Relaxed structures: In0.375Ga0.625As/In0.25Al0.5625Ga0.1875As0.875Sb0.125 on In0.375Ga0.625As(001)

Each layer is strained to the substrate's lattice, and an alloy is one quasirandom cell.

Bulk In0.25Al0.5625Ga0.1875As0.875Sb0.125, strained in its (001) plane (9 Al, 14 As, 3 Ga, 4 In and 2 Sb atoms), relaxed in r2SCAN+rVV10:
32
Lattice="8.2222 0 0 0 8.2222 0 0 0 11.67" pbc="T T T"
In 0.033 0.026 0.714
Al 4.078 0.018 0.722
Al 0.019 4.086 0.686
Al 4.094 4.096 0.708
As 6.166 3.992 2.047
As 6.064 0.113 2.137
As 2.058 4.094 2.137
As 2.155 0.021 2.218
In 6.198 6.144 3.533
Ga 2.046 6.17 3.518
Al 2.087 2.055 3.602
Al 6.116 2.07 3.611
As 0 2.032 4.897
As 0.116 6.192 4.977
As 4.085 2.038 5.098
Sb 4.018 6.169 5.198
In 0.108 4.092 6.493
In 0.015 0.024 6.584
Al 3.992 3.975 6.594
Ga 4.092 0.1 6.682
As 6.096 0.025 8.138
As 2.133 4.08 8.145
Sb 6.097 4.106 8.097
As 2.123 0.029 8.159
Al 2.081 2.064 9.541
Ga 2.105 6.16 9.52
Al 6.14 1.985 9.612
Al 6.129 6.254 9.589
As 0.025 2.139 10.868
As 0.017 6.092 10.89
As 4.079 2.045 10.988
As 4.101 6.181 11.015

A superlattice of the two layers (14 Al, 45 As, 19 Ga, 15 In and 3 Sb atoms), relaxed in r2SCAN:
96
Lattice="8.2222 0 0 0 8.2222 0 0 0 34.9586" pbc="T T T"
Ga 0.023 4.13 0.601
In 0.022 8.218 0.641
Ga 4.102 0.072 0.692
Ga 4.106 4.038 0.719
As 6.198 4.181 2.021
As 2.038 4.156 2.055
As 6.078 8.15 2.126
As 2.157 8.167 2.164
Ga 2.093 6.126 3.541
Ga 6.135 6.129 3.535
In 2.068 2.088 3.637
In 6.157 2.09 3.59
As 0.001 6.164 4.887
As 4.115 6.06 5.003
As 8.21 2.048 5.144
As 4.126 2.164 5.207
Ga 4.114 4.158 6.591
In 8.218 4.174 6.602
In 4.114 8.177 6.588
In 8.217 8.152 6.607
As 2.163 4.139 8.084
As 6.057 4.141 8.089
As 2.06 8.215 8.195
As 6.16 8.215 8.202
Ga 2.089 2.098 9.512
Ga 6.126 2.099 9.515
Ga 2.091 6.145 9.509
Ga 6.126 6.145 9.511
As 8.218 6.068 10.803
As 8.219 2.171 10.857
As 4.11 6.176 10.917
As 4.107 2.052 10.972
Ga 4.109 4.153 12.305
Ga 8.217 4.157 12.312
In 8.214 8.197 12.307
Ga 4.11 8.181 12.352
As 2.066 4.215 13.678
As 6.148 4.205 13.688
As 2.136 8.114 13.797
As 6.076 8.126 13.813
In 2.093 2.091 15.187
In 6.114 2.095 15.23
Ga 2.079 6.123 15.237
Ga 6.128 6.121 15.235
As 8.213 6.058 16.604
As 0.013 2.165 16.708
As 4.105 6.135 16.704
As 4.08 2.068 16.848
Al 0.015 4.113 18.142
In 0.002 8.212 18.113
Al 4.096 8.196 18.118
Al 4.089 4.125 18.167
As 6.163 4.009 19.497
As 6.056 0.09 19.565
As 2.053 4.112 19.584
As 2.15 8.221 19.603
Al 2.086 2.039 21.005
Al 6.115 2.063 21.026
In 6.2 6.144 20.991
Ga 2.044 6.18 20.956
As 0.003 2.026 22.314
As 0.122 6.194 22.424
As 4.083 2.032 22.513
Sb 4.013 6.169 22.637
In 0.107 4.083 23.924
In 0.016 0.029 24.017
Al 3.991 3.967 24.017
Ga 4.094 0.102 24.106
Sb 6.091 4.102 25.531
As 2.129 0.03 25.583
As 6.094 0.023 25.566
As 2.138 4.075 25.575
Ga 2.111 6.163 26.945
Al 6.135 1.976 27.041
Al 2.09 2.057 26.964
Al 6.126 6.258 27.021
As 0.031 2.129 28.273
As 0.021 6.098 28.313
As 4.077 2.028 28.424
As 4.1 6.193 28.459
Al 0.022 4.075 29.747
In 0.05 0.034 29.81
Al 4.097 4.089 29.79
Al 4.07 0.022 29.866
As 6.179 3.976 31.103
As 6.091 0.131 31.244
As 2.051 4.072 31.196
As 2.134 0.024 31.377
Ga 2.012 6.11 32.605
In 6.235 6.125 32.573
Al 2.077 2.098 32.738
Al 6.147 2.097 32.714
As 8.219 2.152 34.082
As 0.098 6.083 34.094
As 4.117 2.079 34.185
Sb 4.042 6.146 34.193
